Relaxed surfaces of KCaAu10 (Pmmm)

Miller indices refer to the conventional cell with roughly a = 4.6 Å, b = 5.7 Å, c = 9.9 Å. A slab's termination, or an adsorbate's site, needn't be the most stable one. Unless it was free, the lattice is the bulk crystal's, which may come from another functional.

A (001) slab (40 Au, 4 Ca and 4 K atoms), relaxed in r2SCAN:
48
Lattice="7.2703 0 0 1.4863 7.1167 0 0 0 35.057" pbc="T T F"
K 0 0 7.723
Au 3.635 0 7.887
Au 2.243 1.843 9.603
Au 6.513 5.274 9.603
Au 4.752 0.847 10.289
Au 6.981 2.654 10.252
Au 1.776 4.462 10.252
Au 4.004 6.27 10.289
Au 4.378 3.558 10.868
Au 0 0 11.106
Au 5.758 1.824 12.645
Au 2.999 5.292 12.645
Ca 2.227 1.817 12.653
Ca 6.53 5.3 12.653
Au 0 0 14.15
Au 4.378 3.558 14.289
Au 6.954 2.67 15.001
Au 1.802 4.446 15.001
Au 4.737 0.869 15.072
Au 4.02 6.248 15.072
Au 2.205 1.791 15.84
Au 6.551 5.326 15.84
K 0 0 17.489
Au 3.635 0 17.547
Au 0.743 3.558 17.51
K 4.378 3.558 17.568
Au 2.173 1.767 19.216
Au 6.584 5.349 19.216
Au 6.912 2.689 19.985
Au 1.845 4.427 19.985
Au 4.694 0.888 20.056
Au 4.062 6.229 20.056
Au 0 0 20.768
Au 4.378 3.558 20.907
Ca 2.151 1.741 22.404
Au 5.89 1.734 22.412
Au 2.866 5.383 22.412
Ca 6.605 5.375 22.404
Au 4.378 3.558 23.951
Au 0 0 24.189
Au 4.668 0.904 24.805
Au 6.896 2.711 24.768
Au 1.861 4.405 24.768
Au 4.089 6.213 24.805
Au 2.135 1.716 25.454
Au 6.621 5.401 25.454
Au 0.743 3.558 27.17
K 4.378 3.558 27.334

A (001) slab (20 Au, 2 Ca and 2 K atoms), relaxed in r2SCAN with the first 12 atoms held:
24
Lattice="4.5854 0 0 0 5.6419 0 0 0 33.3532" pbc="T T F"
Au 0 0 12.531
Au 2.293 1.428 13.34
Au 2.293 4.214 13.34
Au 0 2.821 14.121
K 0 0 15.825
Au 2.293 2.821 15.825
Au 0 2.821 17.528
Au 2.293 1.428 18.309
Au 2.293 4.214 18.309
Au 0 0 19.119
Au 2.293 0 20.699
Ca 0 2.821 20.699
Au 0 2.821 8.067
Au 2.293 1.45 8.582
Au 2.293 4.192 8.582
Au 0 0 9.233
Au 2.293 0 10.944
Ca 0 2.821 10.976
Au 0 0 22.334
Au 2.293 1.435 23.074
Au 2.293 4.207 23.074
Au 0 2.821 23.871
Au 2.293 2.821 25.568
K 0 0 25.828

A (010) slab (20 Au, 2 Ca and 2 K atoms), relaxed in r2SCAN with the first 12 atoms held:
24
Lattice="4.5854 0 0 0 9.7485 0 0 0 25.4158" pbc="T T F"
Au 2.293 2.484 10.566
Au 2.293 7.264 10.566
K 0 0 11.994
Au 0 3.294 11.994
Au 2.293 4.874 11.994
Au 0 6.454 11.994
Au 2.293 2.484 13.422
Au 2.293 7.264 13.422
Au 2.293 0 14.815
Au 0 1.704 14.815
Ca 0 4.874 14.815
Au 0 8.045 14.815
Au 2.293 3.508 8.034
Au 2.293 6.24 8.034
Au 0 1.663 9.107
Au 0 8.086 9.107
Au 2.293 0 9.191
Ca 0 4.874 9.382
Au 2.293 2.349 16.312
Au 2.293 7.4 16.312
Au 0 3.385 17.386
Au 2.293 4.874 17.439
Au 0 6.364 17.386
K 0 0 17.762

A (120) slab (50 Au, 5 Ca and 5 K atoms), relaxed in r2SCAN with the first 14 atoms held:
60
Lattice="9.7485 0 0 0 10.7672 0 0 0 27.5734" pbc="T T F"
Au 4.874 2.902 12.585
Au 0 8.285 12.585
Au 2.484 2.154 13.802
Au 7.264 2.154 13.802
K 0 4.855 13.787
Au 3.294 4.855 13.787
Au 6.454 4.855 13.787
Au 2.484 7.556 13.772
Au 7.264 7.556 13.772
Au 1.704 10.238 13.787
Ca 4.874 10.238 13.787
Au 8.045 10.238 13.787
Au 0 1.424 14.988
Au 4.874 6.807 14.988
Au 0 0.641 8.213
K 0 7.915 8.561
Au 1.841 2.534 8.912
Au 7.908 2.534 8.912
Au 2.431 10.583 8.988
Au 7.317 10.583 8.988
Au 2.852 5.1 9.078
Au 6.896 5.1 9.078
Au 3.439 7.7 9.098
Au 6.31 7.7 9.098
Ca 4.874 2.556 9.298
Au 4.874 9.885 10.043
Au 0 4.399 10.139
Au 1.61 6.376 11.31
Au 8.139 6.376 11.31
K 0 1.043 11.383
Au 2.461 3.673 11.399
Au 7.288 3.673 11.399
Ca 4.874 6.24 11.378
Au 2.521 9.014 11.391
Au 7.228 9.014 11.391
Au 3.314 0.902 11.476
Au 6.435 0.902 11.476
Au 3.349 8.819 16.11
Au 6.4 8.819 16.11
Au 2.431 0.707 16.179
Au 7.318 0.707 16.179
Ca 4.874 3.311 16.206
Au 1.57 3.378 16.231
Au 8.178 3.378 16.231
Au 2.412 6.054 16.158
Au 7.336 6.054 16.158
K 0 8.811 16.327
Au 4.874 0.108 17.311
Au 0 5.43 17.516
Ca 4.874 6.994 18.282
Au 3.184 1.964 18.549
Au 6.565 1.964 18.549
Au 2.412 4.646 18.59
Au 7.337 4.646 18.59
Au 1.859 7.373 18.614
Au 7.889 7.373 18.614
Au 2.553 9.935 18.572
Au 7.195 9.935 18.572
K 0 1.742 19.125
Au 4.874 4.005 19.242
